Relaxed structures from a DFT study of an O vacancy near the interface of amorphous Al2O3 on amorphous InGa3Zn2O8

They can include metastable forms and reference structures, such as a clean host or a free molecule. Learned potentials proposed many of the starting structures, and made any amorphous part.

A reaction's end (Al52Ga30HIn10O157Zn20, charge +1), relaxed in r2SCAN:
270
Lattice="11 0 0 0 11 0 0 0 25.3497" pbc="T T T"
Ga 8.333 3.878 0.212
O 7.84 9.368 0.213
O 0.268 9.9 0.283
In 2.499 3.907 0.439
Zn 7.526 0.318 0.696
Zn 3.581 0.644 0.695
O 5.568 7.205 0.674
Ga 9.569 9.092 0.903
Ga 5.525 5.253 0.974
Ga 3.458 7.361 1.016
O 8.932 5.454 1.089
O 5.78 3.199 1.215
O 3.67 5.476 1.156
In 10.965 6.193 1.206
O 1.517 7.721 1.183
O 8.971 2.799 1.585
O 2.985 2.276 1.665
Zn 10.914 2.86 1.682
O 3.301 10.044 1.721
O 0.35 0.982 1.769
Zn 1.438 9.688 1.896
O 8.962 10.548 2.11
O 6.244 0.338 2.18
O 0.768 4.469 2.277
O 9.841 7.787 2.292
Ga 6.002 2.083 2.615
Zn 8.261 6.388 2.68
O 5.99 5.532 2.812
O 3.941 7.79 2.833
Ga 10.264 0.358 3.147
O 7.248 7.963 3.148
Zn 8.685 3.628 3.25
Ga 2.803 1.987 3.443
In 7.269 9.989 3.44
Ga 5.614 7.281 3.482
Ga 3.851 9.809 3.456
O 0.368 9.824 3.581
O 7.245 2.441 3.942
O 4.623 2.532 3.865
Zn 4.751 4.566 3.889
O 0.941 6.741 3.861
Ga 10.683 8.072 3.922
Ga 1.232 4.833 4.019
O 2.878 0.313 4.107
O 8.738 5.229 4.211
O 9.967 1.854 4.252
Zn 2.779 7.129 4.378
O 5.42 9.686 4.402
O 1.699 2.928 4.531
O 3.07 5.192 4.606
O 8.659 10.668 4.875
O 2.962 8.896 5.102
Zn 1.605 10.335 5.108
Ga 8.282 1.496 5.193
O 5.166 7.17 5.312
Ga 5.503 2.425 5.547
O 5.907 4.258 5.596
O 10.023 8.011 5.607
Zn 10.762 2.874 5.765
O 0.469 4.716 5.75
Ga 4.641 8.863 6.042
O 6.652 1.109 6.126
In 7.837 4.983 6.081
O 8.747 2.898 6.445
In 2.433 3.894 6.429
Zn 10.756 6.349 6.532
Zn 4.838 5.745 6.552
In 9.06 9.546 6.635
O 0.523 10.363 6.638
O 4.051 2.481 6.703
O 7.041 9.098 7.15
O 4.547 10.459 7.052
O 1.024 2.502 7.369
O 9.133 5.828 7.383
O 1.24 7.13 7.525
Ga 6.338 10.796 7.513
O 3.43 5.163 7.694
Ga 0.83 8.848 7.734
Zn 1.555 0.592 7.752
O 6.362 5.785 7.8
O 4.237 8.069 7.909
O 8.698 0.235 8.011
Ga 4.434 2.005 8.421
In 8.082 2.27 8.37
O 10.092 9.013 8.486
Zn 2.85 6.767 8.632
O 6.147 1.325 8.676
In 6.212 7.787 8.755
O 2.01 9.647 8.849
Ga 3.872 9.844 8.775
O 3.17 0.826 8.945
Ga 0.436 2.782 9.108
Zn 8.893 5.272 9.17
Ga 5.709 4.798 9.27
O 9.741 3.343 9.354
O 0.261 0.908 9.478
O 5.668 9.826 9.499
O 7.344 3.943 9.597
O 4.53 3.382 9.651
Ga 9.637 10.95 9.653
O 7.881 7.265 9.909
Ga 9.575 7.971 9.911
O 1.604 3.873 10.062
O 5.049 6.319 10.059
O 10.283 6.325 10.234
Zn 1.884 0.185 10.425
Zn 6.398 0.348 10.505
O 8.304 1.108 10.461
O 2.402 7.003 10.723
Ga 3.197 3.321 10.933
O 9.748 9.544 10.965
In 0.91 5.548 11.168
O 3.164 9.867 11.156
In 8.698 2.981 11.303
O 2.702 1.739 11.683
Ga 4.295 6.52 11.747
Zn 7.681 6.538 11.734
H 0.209 2.777 11.798
O 5.521 1.069 12.046
Ga 2.267 8.515 11.979
O 10.641 3.523 12.051
O 3.615 4.728 12.084
O 8.217 4.755 12.223
Zn 3.863 0.199 12.467
O 5.964 7.095 12.45
Ga 1.075 0.988 12.74
Ga 9.853 9.16 12.798
O 0.598 8.271 12.906
O 8.434 7.989 12.977
O 3.457 7.605 13.079
O 0.642 5.522 13.235
Ga 6.414 1.709 13.485
O 8.287 1.825 13.465
Ga 6.677 8.351 13.622
O 2.252 10.755 13.551
O 6.219 3.561 13.687
Zn 4.37 4.159 13.736
O 1.064 2.441 13.936
Al 0.092 3.945 13.878
Al 7.853 4.303 13.868
O 6.5 10.139 13.915
Al 0.721 6.988 14.194
O 9.781 10.138 14.389
O 9.458 3.982 14.633
Ga 9.301 0.933 14.801
O 7.487 5.729 14.847
Al 3.753 7.518 14.902
O 4.259 5.724 14.991
O 5.567 1.408 15.179
O 2.088 6.761 15.236
O 10.34 7.28 15.235
O 5.822 7.679 15.203
O 3.499 9.241 15.315
Al 2.175 10.391 15.264
O 3.329 3.404 15.361
Al 6.38 10.852 15.491
O 0.866 4.222 15.641
Al 1.45 2.442 15.724
Al 5.873 5.89 15.729
Al 2.555 5.075 15.764
Al 8.798 6.537 15.795
Al 10.035 9.007 15.864
O 2.329 0.955 16.033
O 10.474 1.882 15.969
O 8.012 0.334 16.051
O 8.371 8.279 16.148
O 0.721 9.638 16.053
Al 4.795 2.735 16.179
Al 9.75 3.534 16.427
O 5.817 4.19 16.513
O 5.764 9.782 16.699
Al 6.721 8.263 16.837
O 9.028 5.18 16.947
O 8.08 2.867 17.01
Al 4.134 9.251 17.016
O 4.104 7.512 17.093
O 6.793 6.412 17.244
Al 7.337 4.444 17.416
O 2.6 5.214 17.529
Al 7.975 1.218 17.606
O 2.888 10.209 17.649
O 4.351 1.98 17.673
O 1.585 2.579 17.718
Al 1.162 9.608 17.818
Al 2.725 1.043 17.909
Al 2.873 6.861 18.148
O 10.383 3.481 18.191
O 1.479 7.928 18.232
O 10.304 9.121 18.195
O 6.56 0.611 18.418
Al 1.278 4.303 18.384
O 9.43 0.842 18.516
Al 10.987 1.808 18.522
O 0.952 0.234 18.577
O 0.223 5.72 18.599
O 6.99 8.537 18.573
Al 9.562 5.054 18.981
Al 7.351 6.827 19.021
Al 10.842 7.434 18.99
O 7.588 4.779 19.131
O 9.097 6.848 19.116
Al 5.172 1.545 19.233
Al 9.55 10.277 19.378
O 4.702 9.338 19.511
Al 6.434 9.993 19.561
O 3.422 0.946 19.669
O 3.514 6.735 19.768
O 1.98 4.231 20.086
O 6.023 6.427 20.132
O 0.547 1.923 20.234
O 6.032 2.875 20.158
O 8.071 10.23 20.276
Al 1.071 0.176 20.478
Al 6.201 4.669 20.558
Al 4.928 7.823 20.554
O 2.161 9.745 20.585
O 5.688 0.422 20.666
O 9.881 4.687 20.694
O 0.269 7.474 20.709
Al 3.845 10.469 20.668
O 10.54 10.331 20.796
Al 3.02 5.476 20.87
Al 1.391 3.014 21.264
O 6.324 8.765 21.34
O 4.447 4.573 21.408
Al 6.638 1.757 21.509
Al 1.795 8.162 21.542
Al 0.136 5.806 21.584
O 3.679 8.218 21.843
O 8.318 2.346 21.945
Al 7.706 9.633 21.904
O 7.259 4.867 22.042
O 1.893 6.255 21.968
Al 8.931 4.184 22.131
O 1.077 0.443 22.277
O 2.766 2.438 22.269
O 0.518 3.987 22.406
O 3.957 10.911 22.5
Al 10.707 10.202 22.605
Al 4.204 3.372 22.684
O 9.169 9.061 22.724
O 7.17 0.148 22.84
O 9.851 6.001 22.803
O 5.687 2.429 22.864
O 0.902 8.854 23.041
Al 2.549 0.819 23.065
Al 6.634 5.763 23.443
O 5.077 6.415 23.353
Al 8.557 1.454 23.483
Al 9.315 7.468 23.545
Al 4.266 7.918 23.459
Al 5.436 10.834 23.514
O 10.016 0.494 23.891
O 9.31 3.667 23.917
O 7.632 7.127 24.003
O 5.488 9.141 24.043
Al 0.076 3.955 24.073
O 4.091 3.488 24.44
O 2.966 8.04 24.635
O 2.14 0.536 24.717
Al 5.73 2.594 24.788
O 6.671 4.595 24.831
Al 1.137 8.404 24.783
O 5.158 0.853 24.924
O 7.553 1.933 24.878
O 0.955 5.168 24.979
O 10.337 7.713 24.975
Al 6.632 8.204 25.036
O 0.562 2.595 25.089
Al 0.436 0.752 25.249

A reaction's end (Al52Ga30HIn10O157Zn20, charge +1), relaxed in r2SCAN:
270
Lattice="11 0 0 0 11 0 0 0 25.3497" pbc="T T T"
Ga 8.35 3.906 0.226
O 7.858 9.389 0.218
O 0.281 9.925 0.29
In 2.503 3.92 0.428
Zn 7.542 0.335 0.7
Zn 3.597 0.694 0.699
O 5.593 7.207 0.685
Ga 9.582 9.112 0.916
Ga 5.533 5.245 0.952
Ga 3.451 7.362 0.991
O 3.678 5.485 1.148
O 8.945 5.479 1.117
O 5.789 3.21 1.208
In 10.98 6.213 1.234
O 1.524 7.744 1.186
O 8.976 2.838 1.613
O 2.991 2.314 1.674
Zn 10.919 2.891 1.702
O 3.296 10.106 1.724
O 0.363 1.012 1.774
Zn 1.445 9.715 1.904
O 8.981 10.573 2.125
O 6.259 0.368 2.176
O 0.781 4.491 2.309
O 9.859 7.812 2.308
Ga 6.026 2.11 2.62
Zn 8.295 6.42 2.725
O 6.008 5.525 2.783
O 3.942 7.829 2.772
O 7.253 8.014 3.07
Ga 10.282 0.396 3.156
Zn 8.672 3.696 3.267
Ga 5.626 7.297 3.334
Ga 3.864 9.882 3.444
In 7.287 10.027 3.446
Ga 2.811 2.032 3.451
O 0.374 9.851 3.598
O 7.266 2.472 3.941
O 4.636 2.565 3.861
Zn 4.766 4.599 3.888
O 0.947 6.753 3.852
Ga 10.698 8.095 3.939
O 2.871 0.364 4.12
Ga 1.258 4.85 4.054
O 9.999 1.876 4.276
O 8.712 5.27 4.277
Zn 2.79 7.164 4.302
O 5.43 9.792 4.396
O 1.74 2.98 4.561
O 3.102 5.241 4.664
O 8.641 10.704 4.917
O 2.973 8.928 5.025
Zn 1.619 10.351 5.114
Ga 8.305 1.548 5.205
O 5.194 7.235 5.164
Ga 5.473 2.478 5.56
O 5.885 4.289 5.612
O 10.004 8.019 5.606
Zn 10.702 2.956 5.817
O 0.507 4.748 5.792
Ga 4.643 8.869 5.964
O 6.654 1.197 6.135
In 7.796 5.031 6.17
Zn 4.794 5.885 6.415
O 8.75 2.914 6.481
In 2.445 3.907 6.49
Zn 10.734 6.367 6.563
O 4.026 2.449 6.726
In 9.075 9.56 6.658
O 0.615 10.311 6.699
O 4.533 10.466 6.988
O 7.042 9.164 7.191
O 0.964 2.539 7.393
Ga 6.315 10.838 7.376
O 9.156 5.811 7.461
O 1.307 7.087 7.458
Zn 1.496 0.67 7.704
O 3.622 5.115 7.744
O 6.305 6 7.666
O 4.201 8.051 7.76
Ga 0.879 8.789 7.793
O 8.767 0.26 8.014
Ga 4.397 1.912 8.438
In 8.001 2.244 8.429
O 10.109 8.919 8.449
Ga 3.836 9.797 8.646
O 6.089 1.173 8.707
Zn 2.848 6.717 8.68
In 6.14 7.835 8.768
O 3.094 0.723 8.881
Ga 5.425 4.829 8.946
O 2.05 9.432 9.022
O 7.11 3.996 9.145
Ga 0.36 2.761 9.152
Zn 8.733 5.158 9.197
O 0.243 0.871 9.499
O 9.646 3.266 9.477
O 4.467 3.296 9.639
O 5.419 9.698 9.668
Ga 9.59 10.941 9.688
O 1.597 3.907 9.902
Ga 9.498 7.932 9.863
O 4.872 6.311 9.973
O 7.763 7.401 9.964
Zn 1.821 0.054 10.366
O 10.005 6.247 10.368
Zn 6.28 0.247 10.544
O 8.226 1.017 10.51
O 2.057 6.856 10.583
Ga 3.106 3.323 10.874
O 9.81 9.502 10.935
In 0.666 5.359 11.172
O 2.815 9.88 11.495
O 2.5 1.736 11.595
In 9.058 2.671 11.561
Zn 7.875 6.387 11.684
Ga 4.507 6.337 11.776
Ga 2.212 8.214 11.806
O 5.388 1.034 12.089
O 10.894 3.491 12.079
O 8.2 4.521 12.128
O 3.663 4.638 12.069
Zn 3.667 0.305 12.498
O 6.125 6.89 12.459
Ga 0.759 1.527 12.562
Ga 9.872 9.116 12.761
O 3.526 7.47 12.921
O 8.52 7.884 12.96
O 0.652 8.336 12.975
H 1.677 10.19 13.175
O 0.61 5.607 13.265
Ga 6.361 1.732 13.452
O 8.247 1.788 13.485
Ga 6.764 8.252 13.58
O 6.188 3.56 13.73
O 1.97 10.941 13.711
Zn 4.306 4.093 13.763
Al 7.857 4.268 13.824
Al 0.139 4.015 13.878
O 6.59 10.045 13.862
O 1.231 2.604 13.983
Al 0.717 7.032 14.236
O 9.778 10.109 14.334
O 9.479 3.958 14.601
Ga 9.366 0.917 14.769
O 7.516 5.71 14.809
Al 3.779 7.497 14.755
O 4.263 5.709 14.97
O 5.801 7.651 15.14
O 5.585 1.361 15.164
O 2.13 6.795 15.21
O 3.448 9.228 15.185
O 10.342 7.29 15.285
O 3.348 3.421 15.429
Al 2.133 10.415 15.428
Al 6.454 10.812 15.413
O 0.866 4.281 15.72
Al 5.891 5.858 15.687
Al 1.501 2.502 15.752
Al 2.574 5.116 15.793
Al 8.787 6.532 15.807
Al 9.987 9.018 15.805
O 10.526 1.885 15.935
O 8.07 0.301 16.027
O 2.38 1.015 16.055
O 8.34 8.286 16.121
O 0.643 9.67 16.114
Al 4.833 2.709 16.182
Al 9.789 3.533 16.405
O 5.844 4.175 16.503
O 5.761 9.784 16.623
Al 6.681 8.248 16.817
O 9.038 5.162 16.932
Al 4.128 9.247 16.875
O 8.11 2.84 16.986
O 4.161 7.543 17.113
O 6.817 6.41 17.199
Al 7.366 4.411 17.399
O 2.859 10.188 17.515
Al 8.009 1.191 17.582
O 2.632 5.257 17.553
O 4.388 1.973 17.682
O 1.611 2.601 17.748
Al 2.748 1.055 17.919
Al 1.125 9.596 17.871
O 10.385 3.475 18.192
Al 2.922 6.903 18.165
O 1.496 7.924 18.247
O 10.326 9.116 18.307
O 6.591 0.59 18.406
Al 1.301 4.33 18.383
O 9.458 0.834 18.518
Al 0.01 1.819 18.541
O 6.977 8.537 18.547
O 0.997 0.247 18.594
O 0.225 5.72 18.61
Al 9.57 5.044 18.985
Al 7.355 6.827 18.994
Al 10.845 7.43 19.013
O 7.597 4.768 19.113
O 9.098 6.837 19.107
Al 5.206 1.532 19.234
Al 9.556 10.287 19.42
O 4.721 9.346 19.547
Al 6.444 9.999 19.539
O 3.454 0.916 19.654
O 3.535 6.757 19.791
O 1.993 4.251 20.094
O 6.037 6.427 20.112
O 6.049 2.876 20.158
O 0.566 1.935 20.252
O 8.068 10.206 20.285
Al 1.083 0.189 20.501
Al 6.217 4.673 20.547
Al 4.952 7.828 20.57
O 2.16 9.747 20.585
O 5.721 0.427 20.669
O 9.889 4.691 20.705
O 0.274 7.474 20.73
Al 3.855 10.456 20.687
O 10.539 10.378 20.835
Al 3.037 5.49 20.878
Al 1.409 3.035 21.272
O 4.467 4.585 21.406
O 6.339 8.731 21.389
Al 6.654 1.765 21.512
Al 0.151 5.81 21.597
Al 1.804 8.166 21.555
O 3.689 8.244 21.854
Al 7.711 9.627 21.919
O 8.333 2.354 21.955
O 7.269 4.88 22.037
O 1.912 6.266 21.981
Al 8.936 4.191 22.138
O 1.105 0.45 22.296
O 2.789 2.451 22.265
O 0.539 4.005 22.419
O 3.977 10.924 22.507
Al 10.719 10.221 22.63
Al 4.226 3.387 22.682
O 9.183 9.074 22.741
O 9.87 6.011 22.82
O 7.185 0.152 22.852
O 5.707 2.444 22.865
Al 2.574 0.84 23.076
O 0.911 8.865 23.052
Al 6.648 5.78 23.438
O 5.086 6.426 23.363
Al 8.567 1.458 23.491
Al 4.284 7.936 23.463
Al 5.454 10.841 23.525
Al 9.332 7.481 23.556
O 10.033 0.515 23.904
O 9.318 3.691 23.926
O 7.647 7.138 24.011
Al 0.079 3.989 24.083
O 5.499 9.153 24.069
O 4.107 3.506 24.438
O 2.973 8.053 24.63
O 2.155 0.576 24.727
Al 5.752 2.606 24.785
O 6.69 4.605 24.823
Al 1.14 8.421 24.791
O 5.171 0.871 24.922
O 7.572 1.946 24.886
O 0.961 5.197 24.995
O 10.345 7.732 24.991
O 0.568 2.628 25.102
Al 6.653 8.216 25.051
Al 0.45 0.782 25.258

A reaction's end (Al52Ga30HIn10O157Zn20, charge +1), relaxed in r2SCAN:
270
Lattice="11 0 0 0 11 0 0 0 25.3497" pbc="T T T"
Ga 8.354 3.897 0.227
O 7.872 9.379 0.213
O 0.283 9.91 0.283
In 2.506 3.911 0.44
Zn 7.576 0.331 0.706
Zn 3.597 0.679 0.692
O 5.595 7.197 0.692
Ga 9.59 9.092 0.922
Ga 5.537 5.238 0.954
Ga 3.448 7.353 1.003
O 8.953 5.465 1.119
O 5.794 3.199 1.207
O 3.682 5.476 1.156
In 10.988 6.193 1.238
O 1.522 7.731 1.189
O 8.976 2.819 1.608
O 2.999 2.298 1.672
Zn 10.922 2.868 1.71
O 3.307 10.086 1.713
O 0.366 0.989 1.77
Zn 1.452 9.713 1.899
O 8.991 10.558 2.122
O 6.275 0.352 2.163
O 0.796 4.467 2.308
O 9.871 7.792 2.314
Ga 6.037 2.091 2.612
Zn 8.302 6.406 2.729
O 6.02 5.519 2.784
O 3.947 7.822 2.781
O 7.263 8.005 3.07
Ga 10.291 0.371 3.162
Zn 8.684 3.672 3.271
Ga 5.635 7.29 3.338
Ga 3.87 9.858 3.438
In 7.297 10.018 3.45
Ga 2.833 2.017 3.452
O 0.389 9.83 3.59
O 0.981 6.732 3.848
O 7.276 2.441 3.943
O 4.657 2.542 3.863
Zn 4.793 4.575 3.89
Ga 10.727 8.069 3.939
O 2.878 0.343 4.104
Ga 1.286 4.831 4.055
O 10.02 1.871 4.261
O 8.735 5.252 4.269
Zn 2.818 7.149 4.334
O 5.438 9.786 4.387
O 1.761 2.96 4.562
O 3.13 5.219 4.661
O 8.682 10.692 4.899
O 2.984 8.924 5.045
Zn 1.625 10.349 5.11
Ga 8.335 1.534 5.206
O 5.193 7.236 5.167
Ga 5.525 2.454 5.554
O 5.93 4.272 5.6
O 10.058 7.998 5.614
Zn 10.752 2.923 5.813
O 0.543 4.728 5.799
Ga 4.664 8.881 5.973
O 6.702 1.175 6.158
In 7.836 5.025 6.173
Zn 4.831 5.859 6.398
O 8.794 2.904 6.468
In 2.477 3.883 6.499
Zn 10.782 6.342 6.582
In 9.123 9.561 6.648
O 4.079 2.449 6.721
O 0.579 10.31 6.667
O 4.587 10.472 7
O 7.096 9.144 7.176
O 1.005 2.495 7.392
Ga 6.369 10.816 7.432
O 9.192 5.808 7.461
O 1.355 7.062 7.498
O 6.341 5.995 7.645
Zn 1.521 0.608 7.734
O 3.658 5.106 7.731
Ga 0.891 8.77 7.745
O 4.242 8.067 7.777
O 8.775 0.245 8.052
Ga 4.453 1.926 8.435
In 8.041 2.254 8.411
O 10.133 8.885 8.421
O 6.145 1.199 8.722
Zn 2.934 6.732 8.676
Ga 3.882 9.809 8.669
In 6.196 7.821 8.754
O 3.156 0.744 8.882
Ga 5.476 4.833 8.944
O 2.054 9.519 8.909
Ga 0.407 2.763 9.149
O 7.164 4.009 9.138
Zn 8.801 5.168 9.213
O 9.684 3.258 9.444
O 0.272 0.867 9.535
O 4.52 3.31 9.644
O 5.538 9.724 9.601
Ga 9.611 10.943 9.719
Ga 9.536 7.881 9.822
O 1.628 3.954 9.85
O 4.883 6.315 9.938
O 7.813 7.283 9.956
O 10.167 6.249 10.299
Zn 1.895 0.076 10.357
Zn 6.335 0.265 10.552
O 8.279 1.024 10.58
O 2.277 6.936 10.736
Ga 3.118 3.347 10.823
O 9.776 9.443 10.906
In 0.808 5.431 11.202
O 3.01 9.845 11.313
O 2.535 1.763 11.538
In 9.136 2.731 11.521
Zn 7.7 6.333 11.692
Ga 4.277 6.452 11.695
O 10.911 3.629 12.044
O 3.53 4.697 12.04
Ga 2.19 8.386 11.967
O 5.375 1.013 12.065
O 8.145 4.512 12.124
O 5.976 6.98 12.371
Zn 3.664 0.245 12.51
Ga 0.959 1.455 12.637
Ga 9.792 9.027 12.722
H 10.365 0.224 13.042
O 0.565 8.341 13.034
O 3.453 7.531 13.054
O 8.458 7.834 13.055
O 0.691 5.651 13.326
Ga 6.233 1.827 13.415
O 1.986 0.024 13.505
Ga 6.655 8.253 13.536
O 8.121 2.104 13.597
O 6.031 3.632 13.704
Zn 4.166 4.163 13.736
O 9.807 10.657 13.698
Al 0.133 4.054 13.812
Al 7.828 4.133 13.815
O 6.582 10.045 13.827
O 1.243 2.683 13.992
Al 0.704 7.064 14.312
O 9.517 4.055 14.599
Ga 9.253 1.131 14.805
O 7.463 5.628 14.781
Al 3.726 7.513 14.867
O 4.196 5.706 15.026
O 5.569 1.371 15.148
O 5.773 7.629 15.129
Al 1.988 10.468 15.137
O 3.342 9.295 15.182
O 2.082 6.822 15.331
O 10.36 7.236 15.435
Al 6.444 10.823 15.363
O 3.294 3.409 15.466
Al 5.862 5.81 15.658
Al 8.746 6.476 15.713
Al 1.506 2.499 15.76
O 0.826 4.271 15.836
Al 2.531 5.12 15.844
O 10.515 1.93 15.929
O 8.075 0.287 15.987
O 2.275 0.933 16.066
O 8.324 8.247 16.127
O 0.572 9.687 16.056
Al 4.81 2.711 16.166
Al 9.886 3.628 16.393
Al 10.039 8.768 16.371
O 5.832 4.145 16.505
O 5.748 9.793 16.569
Al 6.628 8.225 16.781
Al 4.087 9.344 16.808
O 8.134 2.846 16.939
O 9.02 5.186 16.93
O 4.094 7.624 17.047
O 6.758 6.393 17.183
Al 7.367 4.401 17.377
Al 8.005 1.208 17.549
O 2.64 5.274 17.596
O 4.373 1.95 17.66
O 2.931 10.213 17.682
O 1.608 2.578 17.766
Al 1.229 9.65 17.81
Al 2.746 1.052 17.92
O 10.384 3.483 18.208
Al 2.907 6.946 18.15
O 1.445 7.957 18.216
O 10.242 9.088 18.181
O 6.587 0.599 18.367
Al 1.294 4.325 18.382
O 9.439 0.829 18.5
Al 10.997 1.822 18.544
O 6.955 8.54 18.506
O 0.943 0.22 18.595
O 0.216 5.719 18.61
Al 9.551 5.046 18.99
Al 7.337 6.826 18.963
Al 10.851 7.399 19.04
O 7.6 4.772 19.094
O 9.09 6.855 19.105
Al 5.196 1.549 19.225
Al 9.539 10.291 19.399
Al 6.443 10.026 19.478
O 4.756 9.348 19.6
O 3.445 0.95 19.676
O 3.51 6.791 19.78
O 6.049 2.888 20.137
O 1.978 4.244 20.093
O 6.022 6.424 20.085
O 0.554 1.916 20.253
O 8.054 10.159 20.262
Al 1.081 0.169 20.495
Al 6.21 4.681 20.541
O 5.742 0.441 20.642
Al 4.966 7.831 20.605
O 2.175 9.742 20.587
O 9.882 4.697 20.705
O 0.282 7.479 20.733
Al 3.86 10.474 20.682
O 10.543 10.327 20.798
Al 3.03 5.494 20.853
Al 1.401 3.025 21.27
O 4.456 4.587 21.39
Al 6.648 1.781 21.503
O 6.35 8.656 21.472
Al 0.151 5.798 21.608
Al 1.822 8.159 21.566
O 3.688 8.219 21.876
Al 7.703 9.601 21.915
O 8.33 2.348 21.952
O 7.265 4.882 22.029
O 1.908 6.253 21.972
Al 8.934 4.194 22.145
O 1.097 0.429 22.284
O 2.779 2.447 22.268
O 0.526 3.994 22.416
O 3.986 10.924 22.496
Al 10.717 10.197 22.62
Al 4.215 3.395 22.681
O 9.187 9.063 22.73
O 7.181 0.136 22.84
O 9.863 6.013 22.813
O 5.703 2.457 22.852
Al 2.57 0.828 23.067
O 0.914 8.852 23.05
Al 6.65 5.773 23.443
O 5.08 6.399 23.377
Al 8.553 1.425 23.478
Al 4.29 7.916 23.482
Al 5.453 10.824 23.53
Al 9.326 7.475 23.563
O 10.029 0.496 23.886
O 9.317 3.7 23.927
O 7.646 7.128 24.024
Al 0.081 3.968 24.087
O 5.488 9.145 24.097
O 4.104 3.505 24.437
O 2.97 8.034 24.636
O 2.153 0.559 24.717
Al 5.752 2.603 24.78
O 6.693 4.591 24.822
Al 1.141 8.405 24.794
O 5.162 0.874 24.907
O 7.573 1.93 24.875
O 0.965 5.178 24.992
O 10.349 7.716 24.991
O 0.561 2.606 25.1
Al 6.656 8.21 25.064
Al 0.449 0.764 25.255
